Relaxed surfaces of CuGaCdS3 (C2221)

Miller indices refer to the conventional cell with roughly a = 16.1 Å, b = 5.5 Å, c = 5.5 Å. A slab's termination, or an adsorbate's site, needn't be the most stable one. Unless it was free, the lattice is the bulk crystal's, which may come from another functional.

A (310) slab (6 Cd, 6 Cu, 6 Ga and 18 S atoms), relaxed in r2SCAN:
36
Lattice="5.4456 0 0 0 11.69 0 0 0 24.4772" pbc="T T F"
S 1.563 0.825 7.14
S 1.396 8.754 7.142
S 1.144 5.089 7.367
Cd 2.451 3.074 7.808
Ga 2.433 10.544 7.783
Cu 2.335 6.915 7.95
Cu 0.206 8.655 9.096
Cd 0.034 1.008 9.175
S 4.189 10.532 9.183
Ga 0.062 5.043 9.341
S 4.122 6.885 9.333
S 4.201 3.136 9.548
S 1.473 8.672 11.068
S 1.407 4.944 11.249
Ga 2.793 6.797 11.222
Cd 2.819 10.808 11.333
S 1.375 1.191 11.365
Cu 2.752 3.059 11.368
Cu 0.029 4.869 13.109
S 4.098 6.737 13.112
Cd 0.096 8.81 13.144
S 4.129 2.984 13.228
Ga 0.07 1.131 13.256
S 4.196 10.946 13.409
S 1.479 4.792 14.929
S 1.399 1.044 15.145
Ga 2.784 2.885 15.136
Cd 2.757 6.92 15.302
S 1.466 9.086 15.294
Cu 2.929 10.963 15.381
Cu 5.058 1.013 16.527
Cd 5.174 4.854 16.67
Ga 5.155 9.074 16.694
S 3.867 2.839 17.11
S 4.285 7.103 17.337
S 4.119 10.864 17.335

A (310) slab (6 Cd, 6 Cu, 6 Ga and 18 S atoms), relaxed in r2SCAN:
36
Lattice="5.4456 0 0 0 11.69 0 0 0 24.4404" pbc="T T F"
S 4.178 10.597 6.954
S 4.026 3.166 7.266
S 4.084 6.8 7.435
Cd 5.18 1.002 7.64
Cu 5.107 8.786 7.799
Ga 5.104 4.904 8.044
Cd 2.907 10.788 9.079
S 1.447 8.702 9.157
Cu 2.895 3.021 9.276
Ga 2.723 6.841 9.273
S 1.465 4.877 9.372
S 1.445 1.195 9.457
S 4.089 6.714 11.123
S 4.16 2.971 11.227
Cu 0.043 4.854 11.193
Cd 5.437 8.858 11.211
Ga 0.103 1.109 11.326
S 4.128 10.995 11.357
Ga 2.826 2.956 13.114
S 1.405 4.76 13.083
S 1.437 1.094 13.214
Cd 2.714 6.898 13.23
Cu 2.766 10.902 13.247
S 1.366 9.041 13.318
S 4.168 2.871 14.984
S 4.188 10.878 15.068
Cu 0.172 1.044 15.164
Ga 0 8.914 15.168
S 4.17 7.053 15.283
Cd 0.185 4.967 15.362
Ga 2.382 10.852 16.396
Cu 2.384 6.969 16.641
Cd 2.458 3.063 16.8
S 1.361 8.955 17.006
S 1.303 0.899 17.174
S 1.455 5.158 17.486

A (201) slab (6 Cd, 6 Cu, 6 Ga and 18 S atoms), relaxed in r2SCAN with the first 12 atoms held:
36
Lattice="5.4869 0 0 -2.7434 9.9284 0 0 0 27.5699" pbc="T T F"
Cu 0 1.932 11.743
S 4.111 3.734 12.19
Cu 0 5.535 12.637
S -1.359 7.358 13.107
Cd 0 9.482 13.304
S 1.359 1.638 13.603
Ga 2.743 3.417 14.026
S 1.376 5.227 14.467
Ga 2.743 7.037 14.907
S 1.359 8.816 15.33
Cd 0 0.972 15.63
S 4.128 3.096 15.826
S 3.915 0.805 7.474
Cu 2.739 9.469 8.096
S 3.871 4.269 8.355
Cu -0.366 2.372 8.562
Cd -0.247 6.13 9.031
S -1.161 8.468 9.09
Ga 2.868 0.462 9.422
S 1.38 2.191 9.929
Ga 2.763 3.999 10.306
S 1.417 5.817 10.809
Cd 2.765 7.946 11.057
S 4.152 0.107 11.311
Cu -0.017 4.928 16.292
S -1.403 6.714 16.761
Cu 0.024 8.458 17.193
S 1.458 0.416 17.633
Cd 2.766 2.597 17.95
S 1.38 4.658 18.101
Ga 2.772 6.449 18.695
Ga 5.17 0.167 18.957
S 1.308 8.206 19.078
Cd -0.328 4.28 19.847
S 4.228 1.906 19.945
S 3.795 6.096 20.606
